Relaxed crystal structures

ZrVO4 (C2/m), relaxed in r2SCAN+U:
{"group": "C2/m", "cell": {"a": 12.787, "b": 3.865, "c": 6.688, "beta": 107.46}, "sites": [["Zr", "4i", 0.1047, 0, 0.2123], ["V", "4i", 0.1951, 0, 0.7961], ["O", "4i", 0.0608, 0, 0.8799], ["O", "4i", 0.1285, 0, 0.5388], ["O", "4i", 0.2654, 0, 0.1386], ["O", "4i", 0.3448, 0, 0.7664]]}
